Relaxed structures from a DFT study of SiMe3Cl adsorbed on fluorinated rutile TiO2(110), with 5.2 terminal F and 5.2 bridging F per nm²

They can include metastable forms and reference structures, such as a clean host or a free molecule. Learned potentials proposed many of the starting structures, and made any amorphous part.

A slab (C3ClF12H21O72SiTi36), relaxed in r2SCAN+rVV10 with the first 54 atoms held:
146
Lattice="10.9719 0 0 3.3121 10.4601 0 0 0 32" pbc="T T F"
H 0.694 0.504 5
H 3.074 2.247 5
H 5.455 3.991 5
H 7.835 5.734 5
H 10.216 7.477 5
H 12.597 9.221 5
H 6.2 1.511 5.433
O 2.484 1.582 5.391
O 4.865 3.325 5.391
H 8.581 3.255 5.433
H 10.962 4.998 5.433
O 7.245 5.068 5.391
H 2.371 6.741 5.433
O 9.626 6.812 5.391
H 4.751 8.485 5.433
O 12.007 8.555 5.391
H 7.132 10.228 5.433
O 3.415 10.299 5.391
O 6.676 0.872 6.001
O 9.057 2.615 6.001
O 11.438 4.358 6.001
O 2.846 6.102 6.001
O 5.227 7.845 6.001
O 7.608 9.588 6.001
Ti 0 0 7.27
Ti 5.486 0 7.27
O 9.032 0.152 7.27
O 4.321 1.591 7.27
Ti 2.381 1.743 7.27
Ti 7.867 1.743 7.27
O 11.413 1.895 7.27
O 6.701 3.335 7.27
Ti 4.761 3.487 7.27
Ti 10.247 3.487 7.27
O 2.821 3.639 7.27
O 9.082 5.078 7.27
Ti 1.656 5.23 7.27
Ti 7.142 5.23 7.27
O 5.202 5.382 7.27
O 11.463 6.821 7.27
Ti 4.037 6.973 7.27
Ti 9.523 6.973 7.27
O 7.583 7.125 7.27
O 2.871 8.565 7.27
Ti 6.417 8.717 7.27
Ti 11.903 8.717 7.27
O 9.963 8.869 7.27
O 5.252 10.308 7.27
O 6.676 0.872 8.538
O 9.057 2.615 8.538
O 11.438 4.358 8.538
O 2.846 6.102 8.538
O 5.227 7.845 8.538
O 7.608 9.588 8.538
O 2.404 1.736 9.281
O 4.784 3.479 9.281
O 7.165 5.224 9.28
O 9.546 6.966 9.28
O 11.928 8.71 9.28
O 3.336 10.454 9.28
O 8.619 0.724 10.534
Ti 6.678 0.844 10.501
O 4.76 0.998 10.54
O 11 2.467 10.532
Ti 9.049 2.604 10.497
O 7.14 2.742 10.543
O 2.409 4.209 10.532
Ti 11.435 4.339 10.498
O 9.521 4.487 10.541
O 4.789 5.954 10.532
Ti 2.849 6.076 10.497
O 11.902 6.228 10.541
O 7.17 7.698 10.535
Ti 5.219 7.834 10.497
O 3.31 7.972 10.541
O 9.551 9.439 10.53
Ti 7.606 9.571 10.501
O 5.692 9.717 10.542
Ti 1.153 0.833 10.568
Ti 3.543 2.567 10.573
Ti 5.917 4.314 10.576
Ti 8.294 6.062 10.569
Ti 10.683 7.795 10.574
Ti 13.058 9.543 10.574
O 2.399 1.733 11.824
O 4.777 3.476 11.822
O 7.16 5.219 11.821
O 9.54 6.965 11.822
O 11.92 8.706 11.821
O 3.331 10.45 11.821
O 6.685 0.856 12.523
O 9.075 2.607 12.517
O 11.453 4.348 12.52
O 2.861 6.089 12.519
O 5.24 7.834 12.516
O 7.631 9.583 12.524
Ti 7.932 1.662 13.7
Ti 10.314 3.403 13.714
Ti 1.722 5.149 13.708
Ti 4.105 6.891 13.71
Ti 6.487 8.634 13.701
Ti 8.865 10.379 13.739
O 9.03 0.165 13.765
O 4.357 1.554 13.825
O 11.409 1.911 13.764
O 6.736 3.296 13.809
O 2.818 3.654 13.767
O 9.118 5.04 13.806
O 5.201 5.399 13.763
O 11.499 6.784 13.806
O 7.581 7.139 13.765
O 2.908 8.527 13.805
O 9.963 8.885 13.781
O 5.29 10.27 13.81
Ti 2.44 1.675 13.895
Ti 4.817 3.42 13.911
Ti 7.2 5.161 13.899
Ti 9.581 6.903 13.901
Ti 11.961 8.65 13.906
Ti 3.369 10.39 13.893
F 6.718 0.855 15.015
F 9.078 2.596 15.015
F 11.459 4.339 15.02
F 2.867 6.084 15.017
F 5.248 7.821 15.011
F 7.624 9.553 15.017
F 10.951 0.042 15.648
F 2.34 1.789 15.65
F 4.732 3.563 15.655
F 7.124 5.272 15.651
F 9.503 7.004 15.654
F 11.898 8.745 15.657
H 5.478 9.891 16.833
H 6.524 8.618 17.499
Cl 5.091 0.899 17.657
C 5.862 9.449 17.753
H 2.044 2.199 18.131
H 5.009 9.046 18.306
Si 3.437 0.27 18.765
C 2.377 1.763 19.074
H 2.923 2.526 19.63
H 1.492 1.487 19.654
H 8.067 9.163 20.148
C 7.41 10.011 20.347
H 4.666 0.294 20.91
H 6.589 9.662 20.979

A slab (C3ClF12H21O72SiTi36), relaxed in r2SCAN+rVV10 with the first 54 atoms held:
146
Lattice="10.9719 0 0 3.3121 10.4601 0 0 0 32" pbc="T T F"
H 0.694 0.504 5
H 3.074 2.247 5
H 5.455 3.991 5
H 7.835 5.734 5
H 10.216 7.477 5
H 12.597 9.221 5
H 6.2 1.511 5.433
O 2.484 1.582 5.391
O 4.865 3.325 5.391
H 8.581 3.255 5.433
H 10.962 4.998 5.433
O 7.245 5.068 5.391
H 2.371 6.741 5.433
O 9.626 6.812 5.391
H 4.751 8.485 5.433
O 12.007 8.555 5.391
H 7.132 10.228 5.433
O 3.415 10.299 5.391
O 6.676 0.872 6.001
O 9.057 2.615 6.001
O 11.438 4.358 6.001
O 2.846 6.102 6.001
O 5.227 7.845 6.001
O 7.608 9.588 6.001
Ti 0 0 7.27
Ti 5.486 0 7.27
O 9.032 0.152 7.27
O 4.321 1.591 7.27
Ti 2.381 1.743 7.27
Ti 7.867 1.743 7.27
O 11.413 1.895 7.27
O 6.701 3.335 7.27
Ti 4.761 3.487 7.27
Ti 10.247 3.487 7.27
O 2.821 3.639 7.27
O 9.082 5.078 7.27
Ti 1.656 5.23 7.27
Ti 7.142 5.23 7.27
O 5.202 5.382 7.27
O 11.463 6.821 7.27
Ti 4.037 6.973 7.27
Ti 9.523 6.973 7.27
O 7.583 7.125 7.27
O 2.871 8.565 7.27
Ti 6.417 8.717 7.27
Ti 11.903 8.717 7.27
O 9.963 8.869 7.27
O 5.252 10.308 7.27
O 6.676 0.872 8.538
O 9.057 2.615 8.538
O 11.438 4.358 8.538
O 2.846 6.102 8.538
O 5.227 7.845 8.538
O 7.608 9.588 8.538
O 2.404 1.735 9.28
O 4.784 3.479 9.28
O 7.165 5.222 9.28
O 9.546 6.966 9.28
O 11.926 8.709 9.281
O 3.335 10.452 9.281
O 8.62 0.723 10.529
Ti 6.681 0.858 10.496
O 4.76 0.998 10.542
O 11 2.466 10.53
Ti 9.062 2.6 10.499
O 7.142 2.743 10.54
O 2.408 4.21 10.53
Ti 11.443 4.344 10.499
O 9.522 4.485 10.541
O 4.789 5.953 10.531
Ti 2.85 6.089 10.498
O 11.901 6.228 10.541
O 7.17 7.696 10.528
Ti 5.234 7.83 10.502
O 3.311 7.972 10.542
O 9.551 9.44 10.531
Ti 7.611 9.575 10.501
O 5.691 9.715 10.54
Ti 1.159 0.828 10.575
Ti 3.537 2.571 10.573
Ti 5.919 4.313 10.571
Ti 8.302 6.058 10.57
Ti 10.684 7.804 10.57
Ti 13.065 9.546 10.575
O 2.396 1.734 11.822
O 4.779 3.476 11.82
O 7.159 5.222 11.821
O 9.538 6.965 11.821
O 11.92 8.707 11.821
O 3.329 10.45 11.823
O 6.699 0.861 12.515
O 9.076 2.6 12.52
O 11.456 4.343 12.52
O 2.86 6.087 12.518
O 5.248 7.835 12.521
O 7.619 9.57 12.519
Ti 7.934 1.661 13.714
Ti 10.317 3.402 13.71
Ti 1.726 5.145 13.713
Ti 4.104 6.891 13.705
Ti 6.483 8.633 13.733
Ti 8.864 10.378 13.696
O 9.03 0.165 13.774
O 4.357 1.551 13.8
O 11.411 1.908 13.772
O 6.74 3.296 13.8
O 2.823 3.655 13.769
O 9.12 5.039 13.8
O 5.2 5.393 13.768
O 11.499 6.782 13.802
O 7.58 7.14 13.776
O 2.908 8.525 13.805
O 9.964 8.883 13.768
O 5.29 10.268 13.817
Ti 2.44 1.671 13.907
Ti 4.821 3.416 13.9
Ti 7.2 5.16 13.895
Ti 9.583 6.902 13.89
Ti 11.96 8.647 13.902
Ti 3.37 10.388 13.91
F 6.694 0.856 15.012
F 9.077 2.599 15.019
F 11.458 4.34 15.019
F 2.866 6.084 15.016
F 5.243 7.809 15.014
F 7.647 9.57 15.008
F 9.508 7.006 15.649
F 10.947 0.036 15.658
F 2.363 1.804 15.653
F 4.756 3.507 15.653
F 7.132 5.255 15.651
F 11.885 8.744 15.655
H 9.329 9.269 16.97
Cl 5.891 9.53 17.642
H 5.587 0.375 17.688
H 7.79 6.767 17.669
C 9.075 9.779 17.901
H 9.947 9.708 18.556
C 7.714 7.14 18.691
Si 7.6 8.993 18.72
H 6.839 6.683 19.156
H 8.602 6.807 19.235
H 3.948 0.28 20.434
C 7.357 9.653 20.441
H 6.457 9.237 20.897
H 8.209 9.392 21.074

A slab (C3ClF12H21O72SiTi36), relaxed in r2SCAN+rVV10 with the first 54 atoms held:
146
Lattice="10.9719 0 0 3.3121 10.4601 0 0 0 32" pbc="T T F"
H 0.694 0.504 5
H 3.074 2.247 5
H 5.455 3.991 5
H 7.835 5.734 5
H 10.216 7.477 5
H 12.597 9.221 5
H 6.2 1.511 5.433
O 2.484 1.582 5.391
O 4.865 3.325 5.391
H 8.581 3.255 5.433
H 10.962 4.998 5.433
O 7.245 5.068 5.391
H 2.371 6.741 5.433
O 9.626 6.812 5.391
H 4.751 8.485 5.433
O 12.007 8.555 5.391
H 7.132 10.228 5.433
O 3.415 10.299 5.391
O 6.676 0.872 6.001
O 9.057 2.615 6.001
O 11.438 4.358 6.001
O 2.846 6.102 6.001
O 5.227 7.845 6.001
O 7.608 9.588 6.001
Ti 0 0 7.27
Ti 5.486 0 7.27
O 9.032 0.152 7.27
O 4.321 1.591 7.27
Ti 2.381 1.743 7.27
Ti 7.867 1.743 7.27
O 11.413 1.895 7.27
O 6.701 3.335 7.27
Ti 4.761 3.487 7.27
Ti 10.247 3.487 7.27
O 2.821 3.639 7.27
O 9.082 5.078 7.27
Ti 1.656 5.23 7.27
Ti 7.142 5.23 7.27
O 5.202 5.382 7.27
O 11.463 6.821 7.27
Ti 4.037 6.973 7.27
Ti 9.523 6.973 7.27
O 7.583 7.125 7.27
O 2.871 8.565 7.27
Ti 6.417 8.717 7.27
Ti 11.903 8.717 7.27
O 9.963 8.869 7.27
O 5.252 10.308 7.27
O 6.676 0.872 8.538
O 9.057 2.615 8.538
O 11.438 4.358 8.538
O 2.846 6.102 8.538
O 5.227 7.845 8.538
O 7.608 9.588 8.538
O 2.406 1.735 9.28
O 4.785 3.478 9.281
O 7.166 5.221 9.281
O 9.547 6.965 9.28
O 11.928 8.709 9.28
O 3.337 10.451 9.28
O 8.619 0.722 10.531
Ti 6.678 0.852 10.498
O 4.76 0.998 10.543
O 11 2.465 10.528
Ti 9.059 2.597 10.501
O 7.141 2.741 10.544
O 2.409 4.209 10.531
Ti 11.438 4.338 10.501
O 9.522 4.484 10.542
O 4.79 5.953 10.529
Ti 2.848 6.084 10.496
O 11.903 6.227 10.544
O 7.17 7.696 10.53
Ti 5.229 7.826 10.499
O 3.312 7.972 10.542
O 9.551 9.439 10.53
Ti 7.61 9.57 10.498
O 5.692 9.715 10.543
Ti 1.158 0.824 10.572
Ti 3.541 2.57 10.569
Ti 5.922 4.313 10.577
Ti 8.3 6.055 10.574
Ti 10.679 7.796 10.576
Ti 13.06 9.54 10.57
O 2.396 1.735 11.822
O 4.778 3.477 11.822
O 7.159 5.22 11.823
O 9.538 6.964 11.823
O 11.921 8.706 11.821
O 3.329 10.452 11.821
O 6.693 0.853 12.519
O 9.08 2.602 12.522
O 11.451 4.337 12.52
O 2.871 6.087 12.516
O 5.248 7.827 12.521
O 7.629 9.57 12.521
Ti 7.934 1.66 13.705
Ti 10.314 3.402 13.734
Ti 1.722 5.147 13.697
Ti 4.105 6.889 13.715
Ti 6.487 8.631 13.71
Ti 8.868 10.374 13.714
O 9.032 0.161 13.773
O 4.359 1.55 13.8
O 11.412 1.907 13.781
O 6.74 3.293 13.803
O 2.823 3.651 13.774
O 9.121 5.036 13.815
O 5.202 5.393 13.779
O 11.501 6.778 13.798
O 7.583 7.135 13.777
O 2.912 8.524 13.798
O 9.966 8.882 13.775
O 5.291 10.267 13.797
Ti 2.442 1.671 13.89
Ti 4.819 3.416 13.903
Ti 7.201 5.157 13.912
Ti 9.582 6.899 13.91
Ti 11.963 8.646 13.901
Ti 3.371 10.388 13.897
F 6.697 0.853 15.017
F 9.073 2.58 15.016
F 11.476 4.34 15.009
F 2.866 6.086 15.013
F 5.248 7.828 15.02
F 7.629 9.57 15.02
F 2.373 1.763 15.65
F 10.968 0.018 15.653
F 4.749 3.506 15.656
F 7.124 5.257 15.661
F 9.512 7.023 15.656
F 11.903 8.73 15.654
H 2.232 3.984 16.922
H 0.686 1.486 17.672
Cl 9.789 4.261 17.684
H 1.833 5.552 17.654
C 2.008 4.494 17.86
H 2.898 4.416 18.49
C 0.65 1.864 18.694
Si 11.523 3.718 18.72
H 10.761 1.415 19.192
H 1.555 1.526 19.207
C 11.333 4.384 20.445
H 11.246 5.472 20.437
H 10.443 3.978 20.928
H 12.201 4.119 21.054

A slab (C3ClF12H21O72SiTi36), relaxed in r2SCAN+rVV10 with the first 54 atoms held:
146
Lattice="10.9719 0 0 3.3121 10.4601 0 0 0 32" pbc="T T F"
H 0.694 0.504 5
H 3.074 2.247 5
H 5.455 3.991 5
H 7.835 5.734 5
H 10.216 7.477 5
H 12.597 9.221 5
H 6.2 1.511 5.433
O 2.484 1.582 5.391
O 4.865 3.325 5.391
H 8.581 3.255 5.433
H 10.962 4.998 5.433
O 7.245 5.068 5.391
H 2.371 6.741 5.433
O 9.626 6.812 5.391
H 4.751 8.485 5.433
O 12.007 8.555 5.391
H 7.132 10.228 5.433
O 3.415 10.299 5.391
O 6.676 0.872 6.001
O 9.057 2.615 6.001
O 11.438 4.358 6.001
O 2.846 6.102 6.001
O 5.227 7.845 6.001
O 7.608 9.588 6.001
Ti 0 0 7.27
Ti 5.486 0 7.27
O 9.032 0.152 7.27
O 4.321 1.591 7.27
Ti 2.381 1.743 7.27
Ti 7.867 1.743 7.27
O 11.413 1.895 7.27
O 6.701 3.335 7.27
Ti 4.761 3.487 7.27
Ti 10.247 3.487 7.27
O 2.821 3.639 7.27
O 9.082 5.078 7.27
Ti 1.656 5.23 7.27
Ti 7.142 5.23 7.27
O 5.202 5.382 7.27
O 11.463 6.821 7.27
Ti 4.037 6.973 7.27
Ti 9.523 6.973 7.27
O 7.583 7.125 7.27
O 2.871 8.565 7.27
Ti 6.417 8.717 7.27
Ti 11.903 8.717 7.27
O 9.963 8.869 7.27
O 5.252 10.308 7.27
O 6.676 0.872 8.538
O 9.057 2.615 8.538
O 11.438 4.358 8.538
O 2.846 6.102 8.538
O 5.227 7.845 8.538
O 7.608 9.588 8.538
O 2.404 1.736 9.28
O 4.785 3.48 9.28
O 7.166 5.223 9.28
O 9.546 6.966 9.28
O 11.926 8.709 9.28
O 3.335 10.453 9.28
O 8.618 0.724 10.532
Ti 6.677 0.854 10.498
O 4.759 0.999 10.541
O 10.999 2.467 10.532
Ti 9.058 2.597 10.499
O 7.14 2.742 10.542
O 2.407 4.211 10.532
Ti 11.439 4.34 10.499
O 9.521 4.486 10.541
O 4.788 5.954 10.532
Ti 2.848 6.083 10.499
O 11.901 6.229 10.541
O 7.17 7.697 10.532
Ti 5.228 7.827 10.499
O 3.31 7.973 10.542
O 9.549 9.44 10.532
Ti 7.609 9.57 10.499
O 5.691 9.716 10.541
Ti 1.157 0.827 10.573
Ti 3.537 2.569 10.573
Ti 5.917 4.312 10.573
Ti 8.299 6.056 10.571
Ti 10.681 7.801 10.571
Ti 13.062 9.544 10.574
O 2.393 1.738 11.821
O 4.775 3.48 11.821
O 7.156 5.225 11.821
O 9.538 6.966 11.823
O 11.916 8.71 11.821
O 3.326 10.454 11.82
O 6.686 0.862 12.52
O 9.069 2.609 12.519
O 11.449 4.352 12.522
O 2.857 6.094 12.519
O 5.242 7.838 12.52
O 7.62 9.581 12.522
Ti 5.448 0.059 13.714
Ti 7.83 1.8 13.71
Ti 10.211 3.542 13.715
Ti 12.593 5.286 13.715
Ti 4.001 7.031 13.711
Ti 6.38 8.776 13.714
O 9.025 0.171 13.796
O 4.352 1.558 13.778
O 11.405 1.915 13.8
O 6.734 3.302 13.777
O 2.815 3.659 13.8
O 9.114 5.043 13.785
O 5.196 5.402 13.796
O 11.497 6.788 13.785
O 7.578 7.145 13.8
O 2.904 8.531 13.777
O 9.956 8.887 13.8
O 5.285 10.275 13.778
Ti 10.942 0.047 13.904
Ti 2.352 1.791 13.904
Ti 4.734 3.535 13.904
Ti 7.114 5.277 13.901
Ti 9.493 7.021 13.896
Ti 11.875 8.764 13.901
F 6.687 0.866 15.018
F 9.066 2.599 15.013
F 11.452 4.348 15.017
F 2.868 6.095 15.014
F 5.238 7.84 15.018
F 7.619 9.583 15.02
F 2.413 1.71 15.656
F 4.797 3.45 15.655
F 7.168 5.2 15.655
F 9.559 6.935 15.656
F 11.936 8.691 15.655
F 3.348 10.423 15.655
H 9.305 4.569 16.898
H 11.884 6.463 16.9
H 10.36 3.257 17.475
H 1.848 5.064 17.479
C 9.733 4.096 17.785
C 12.206 5.913 17.788
H 8.907 3.7 18.379
H 12.83 6.581 18.383
H 9.278 7.302 18.382
Si 10.716 5.348 18.749
C 9.659 6.784 19.266
H 8.806 6.452 19.86
H 10.228 7.499 19.862
Cl 11.41 4.401 20.464

A slab (C3ClF12H21O72SiTi36), relaxed in r2SCAN+rVV10 with the first 54 atoms held:
146
Lattice="10.9719 0 0 3.3121 10.4601 0 0 0 32" pbc="T T F"
H 0.694 0.504 5
H 3.074 2.247 5
H 5.455 3.991 5
H 7.835 5.734 5
H 10.216 7.477 5
H 12.597 9.221 5
H 6.2 1.511 5.433
O 2.484 1.582 5.391
O 4.865 3.325 5.391
H 8.581 3.255 5.433
H 10.962 4.998 5.433
O 7.245 5.068 5.391
H 2.371 6.741 5.433
O 9.626 6.812 5.391
H 4.751 8.485 5.433
O 12.007 8.555 5.391
H 7.132 10.228 5.433
O 3.415 10.299 5.391
O 6.676 0.872 6.001
O 9.057 2.615 6.001
O 11.438 4.358 6.001
O 2.846 6.102 6.001
O 5.227 7.845 6.001
O 7.608 9.588 6.001
Ti 0 0 7.27
Ti 5.486 0 7.27
O 9.032 0.152 7.27
O 4.321 1.591 7.27
Ti 2.381 1.743 7.27
Ti 7.867 1.743 7.27
O 11.413 1.895 7.27
O 6.701 3.335 7.27
Ti 4.761 3.487 7.27
Ti 10.247 3.487 7.27
O 2.821 3.639 7.27
O 9.082 5.078 7.27
Ti 1.656 5.23 7.27
Ti 7.142 5.23 7.27
O 5.202 5.382 7.27
O 11.463 6.821 7.27
Ti 4.037 6.973 7.27
Ti 9.523 6.973 7.27
O 7.583 7.125 7.27
O 2.871 8.565 7.27
Ti 6.417 8.717 7.27
Ti 11.903 8.717 7.27
O 9.963 8.869 7.27
O 5.252 10.308 7.27
O 6.676 0.872 8.538
O 9.057 2.615 8.538
O 11.438 4.358 8.538
O 2.846 6.102 8.538
O 5.227 7.845 8.538
O 7.608 9.588 8.538
O 2.405 1.738 9.31
O 4.771 3.476 9.297
O 7.159 5.223 9.305
O 9.546 6.968 9.298
O 11.922 8.71 9.31
O 3.328 10.451 9.303
O 8.62 0.725 10.546
Ti 6.688 0.859 10.475
O 10.997 2.466 10.545
Ti 9.056 2.618 10.477
O 7.135 2.755 10.532
O 2.411 4.207 10.549
Ti 5.902 4.305 10.501
Ti 11.456 4.337 10.473
O 9.514 4.494 10.543
O 4.795 5.949 10.538
Ti 2.85 6.099 10.479
Ti 8.393 6.121 10.472
O 7.174 7.689 10.536
Ti 5.241 7.827 10.481
O 9.555 9.441 10.548
Ti 7.616 9.578 10.475
Ti 13.093 9.571 10.535
Ti 1.169 0.835 10.602
O 4.756 1.004 10.554
Ti 3.524 2.554 10.599
O 11.898 6.235 10.553
O 3.31 7.976 10.551
O 5.689 9.72 10.551
Ti 10.744 7.846 10.667
O 2.383 1.741 11.849
O 4.804 3.484 11.849
O 9.528 6.962 11.841
O 3.328 10.452 11.842
O 7.159 5.221 11.854
O 11.923 8.711 11.851
O 6.694 0.898 12.523
O 9.04 2.616 12.526
O 11.429 4.363 12.522
O 2.864 6.083 12.525
O 5.25 7.833 12.526
O 7.62 9.571 12.52
Ti 7.179 5.34 13.64
Ti 5.472 0.032 13.698
Ti 7.976 1.601 13.716
Ti 10.246 3.487 13.707
Ti 12.61 5.257 13.701
Ti 4.055 6.961 13.726
Ti 6.41 8.743 13.711
O 9.033 0.154 13.792
O 4.333 1.563 13.783
O 11.385 1.919 13.809
F 6.763 3.321 13.837
O 2.79 3.667 13.816
O 5.228 5.389 13.822
O 11.488 6.785 13.815
O 7.562 7.143 13.837
O 2.911 8.509 13.809
O 9.962 8.903 13.812
O 5.291 10.277 13.812
Ti 2.347 1.732 13.947
Ti 4.632 3.507 13.851
O 9.071 5.048 13.86
Ti 9.54 7.006 13.941
Ti 11.911 8.669 13.94
Ti 3.361 10.417 13.904
F 6.684 0.909 15.019
F 9.04 2.607 15.029
F 11.439 4.354 15.032
F 2.859 6.079 15.037
F 5.242 7.845 15.042
F 7.625 9.59 15.032
F 4.831 3.42 15.616
F 2.401 1.744 15.708
F 9.562 6.992 15.709
F 11.928 8.732 15.699
F 14.276 10.455 15.667
Cl 6.978 5.36 16.344
H 10.045 3.684 17.057
H 5.386 1.976 17.271
O 7.393 2.487 17.448
H 6.511 0.67 17.708
H 9.84 5.3 17.746
Si 7.745 4.017 17.837
C 6.263 1.718 17.864
C 9.569 4.249 17.856
H 9.967 3.879 18.804
H 6.05 1.88 18.924
H 5.765 4.539 19.208
C 6.846 4.602 19.343
H 7.098 5.641 19.561
H 7.121 3.995 20.209

A slab (C3ClF12H21O72SiTi36, net moment 0.3 μB), relaxed in r2SCAN+rVV10 with the first 54 atoms held:
146
Lattice="10.9719 0 0 3.3121 10.4601 0 0 0 32" pbc="T T F"
H 0.694 0.504 5
H 3.074 2.247 5
H 5.455 3.991 5
H 7.835 5.734 5
H 10.216 7.477 5
H 12.597 9.221 5
H 6.2 1.511 5.433
O 2.484 1.582 5.391
O 4.865 3.325 5.391
H 8.581 3.255 5.433
H 10.962 4.998 5.433
O 7.245 5.068 5.391
H 2.371 6.741 5.433
O 9.626 6.812 5.391
H 4.751 8.485 5.433
O 12.007 8.555 5.391
H 7.132 10.228 5.433
O 3.415 10.299 5.391
O 6.676 0.872 6.001
O 9.057 2.615 6.001
O 11.438 4.358 6.001
O 2.846 6.102 6.001
O 5.227 7.845 6.001
O 7.608 9.588 6.001
Ti 0 0 7.27
Ti 5.486 0 7.27
O 9.032 0.152 7.27
O 4.321 1.591 7.27
Ti 2.381 1.743 7.27
Ti 7.867 1.743 7.27
O 11.413 1.895 7.27
O 6.701 3.335 7.27
Ti 4.761 3.487 7.27
Ti 10.247 3.487 7.27
O 2.821 3.639 7.27
O 9.082 5.078 7.27
Ti 1.656 5.23 7.27
Ti 7.142 5.23 7.27
O 5.202 5.382 7.27
O 11.463 6.821 7.27
Ti 4.037 6.973 7.27
Ti 9.523 6.973 7.27
O 7.583 7.125 7.27
O 2.871 8.565 7.27
Ti 6.417 8.717 7.27
Ti 11.903 8.717 7.27
O 9.963 8.869 7.27
O 5.252 10.308 7.27
O 6.676 0.872 8.538
O 9.057 2.615 8.538
O 11.438 4.358 8.538
O 2.846 6.102 8.538
O 5.227 7.845 8.538
O 7.608 9.588 8.538
O 2.404 1.739 9.315
O 4.77 3.477 9.302
O 7.159 5.224 9.31
O 9.546 6.97 9.303
O 11.922 8.711 9.315
O 3.328 10.453 9.307
O 8.619 0.727 10.549
Ti 6.688 0.86 10.466
O 10.996 2.468 10.548
Ti 9.055 2.619 10.466
O 7.135 2.755 10.535
Ti 5.901 4.305 10.504
Ti 11.455 4.339 10.461
O 9.514 4.495 10.545
O 4.794 5.95 10.54
Ti 2.85 6.1 10.466
Ti 8.391 6.122 10.474
O 7.174 7.692 10.539
Ti 5.242 7.827 10.468
Ti 7.615 9.581 10.464
Ti 13.093 9.572 10.536
Ti 1.167 0.836 10.605
O 4.756 1.005 10.557
Ti 3.522 2.556 10.6
O 2.41 4.209 10.551
O 11.899 6.236 10.556
O 3.311 7.976 10.555
O 9.554 9.443 10.551
O 5.689 9.72 10.554
Ti 10.742 7.848 10.67
O 9.529 6.964 11.845
O 3.328 10.453 11.847
O 2.382 1.742 11.854
O 4.803 3.487 11.853
O 7.158 5.224 11.859
O 11.923 8.712 11.855
O 6.693 0.898 12.528
O 9.039 2.62 12.529
O 11.429 4.365 12.524
O 2.865 6.084 12.529
O 5.253 7.831 12.53
O 7.619 9.575 12.524
Ti 7.176 5.346 13.644
Ti 5.467 0.04 13.698
Ti 7.973 1.605 13.713
Ti 10.242 3.495 13.704
Ti 12.608 5.261 13.696
Ti 4.049 6.969 13.723
Ti 6.407 8.747 13.706
O 9.03 0.161 13.798
O 4.337 1.569 13.784
O 11.38 1.925 13.818
F 6.763 3.325 13.84
O 2.789 3.668 13.818
O 5.23 5.389 13.829
O 11.489 6.785 13.816
O 7.567 7.146 13.839
O 2.917 8.503 13.813
O 9.959 8.907 13.817
O 5.294 10.275 13.814
Ti 2.339 1.731 13.947
Ti 4.629 3.515 13.854
O 9.067 5.049 13.865
Ti 9.545 7.016 13.942
Ti 11.915 8.676 13.941
Ti 3.356 10.424 13.909
F 6.683 0.914 15.021
F 9.037 2.611 15.028
F 11.44 4.359 15.03
F 2.859 6.077 15.035
F 5.247 7.843 15.04
F 7.623 9.592 15.031
F 4.831 3.42 15.618
F 2.404 1.742 15.708
F 9.565 6.993 15.71
F 11.932 8.73 15.701
F 3.309 10.449 15.673
Cl 6.981 5.365 16.351
H 10.078 3.668 17.049
H 5.413 2.045 17.315
O 7.43 2.515 17.488
H 6.512 0.716 17.747
H 9.892 5.317 17.664
Si 7.792 4.05 17.846
C 9.616 4.275 17.826
C 6.287 1.77 17.905
H 10.025 3.947 18.785
H 6.08 1.934 18.966
H 5.848 4.604 19.261
C 6.932 4.662 19.365
H 7.197 5.703 19.559
H 7.229 4.068 20.233
